Relaxed structures: In0.25Al0.75As0.8125P0.1875/In0.5Ga0.5As0.0625P0.9375 on GaAs(001)

Each layer is strained to the substrate's lattice, and an alloy is one quasirandom cell.

A superlattice of the two layers (Al17As21Ga12In19P27), relaxed in r2SCAN:
96
Lattice="7.9917 0 0 0 7.9917 0 0 0 34.4804" pbc="T T T"
In 7.985 0.015 0.725
Al 4.003 0.013 0.755
Al 4.052 3.99 0.784
In 7.93 3.993 0.776
As 2.095 4.089 2.198
As 2.085 7.911 2.242
As 5.906 0.038 2.291
P 5.885 3.973 2.282
Al 5.948 5.946 3.617
In 1.996 2.03 3.74
Al 5.986 2.062 3.691
Al 2.035 5.972 3.693
As 7.967 5.883 5.008
P 7.871 2.113 5.112
As 4.016 5.981 5.134
As 4.108 2.01 5.235
In 7.961 0.016 6.521
Al 4.049 4.014 6.599
Al 7.925 3.978 6.557
Al 4.016 7.973 6.558
As 1.998 3.992 7.944
As 2.094 0.003 8.037
P 5.984 4.002 7.971
As 5.888 7.985 8.07
Al 2.049 2.025 9.413
Al 5.947 2.061 9.37
Al 5.955 5.93 9.363
Al 2.048 5.966 9.403
As 7.978 2.017 10.697
As 7.975 5.973 10.672
As 4.018 2.023 10.898
As 4.03 5.964 10.877
Al 4.056 4.002 12.343
In 7.931 4.011 12.34
Al 4.033 7.981 12.297
In 7.952 7.975 12.287
P 5.884 3.995 13.846
As 2.1 4.085 13.755
As 2.09 7.897 13.755
As 5.899 0.005 13.884
Al 5.987 2.066 15.234
Al 5.943 5.93 15.227
Al 2.041 5.982 15.242
In 1.996 2.002 15.269
P 7.877 2.094 16.637
As 0 5.889 16.575
As 3.989 5.981 16.72
As 4.102 2.004 16.766
In 7.944 0.023 18.083
Ga 7.987 3.952 18.086
Ga 4.046 7.989 18.134
Ga 3.994 3.992 18.16
P 6.007 4.008 19.416
P 1.98 3.907 19.452
P 5.896 7.972 19.547
As 2.091 0.088 19.568
In 5.96 2.039 20.986
Ga 2.026 2.081 20.971
In 2.015 5.916 21.007
In 5.961 5.946 21.019
P 0.111 2.012 22.337
P 3.879 2.117 22.448
P 7.989 5.995 22.488
P 3.984 5.877 22.584
In 3.953 0.039 23.923
In 0.05 0.053 23.931
In 0.034 3.956 23.939
Ga 3.954 3.954 23.936
P 5.884 3.884 25.287
P 5.997 0.114 25.403
P 2.104 3.989 25.408
P 2.003 7.988 25.527
Ga 5.96 2.043 26.744
In 5.966 5.953 26.749
Ga 2.03 2.03 26.763
Ga 2.037 5.952 26.776
P 0 2.115 28.014
P 3.997 2.009 28.106
P 0.109 5.869 28.126
P 3.898 5.985 28.221
In 0.01 0.032 29.455
Ga 3.989 0.04 29.45
Ga 0.046 3.951 29.501
Ga 3.968 3.957 29.484
P 5.985 3.982 30.732
P 5.882 0.011 30.808
P 2.028 3.881 30.88
As 2.11 0.112 30.98
In 5.941 2.018 32.319
In 5.927 5.973 32.276
Ga 2.062 2.072 32.414
In 2.065 5.924 32.381
P 0.077 2.024 33.688
P 7.953 5.981 33.735
P 3.933 2.026 33.904
P 4.044 5.979 33.969
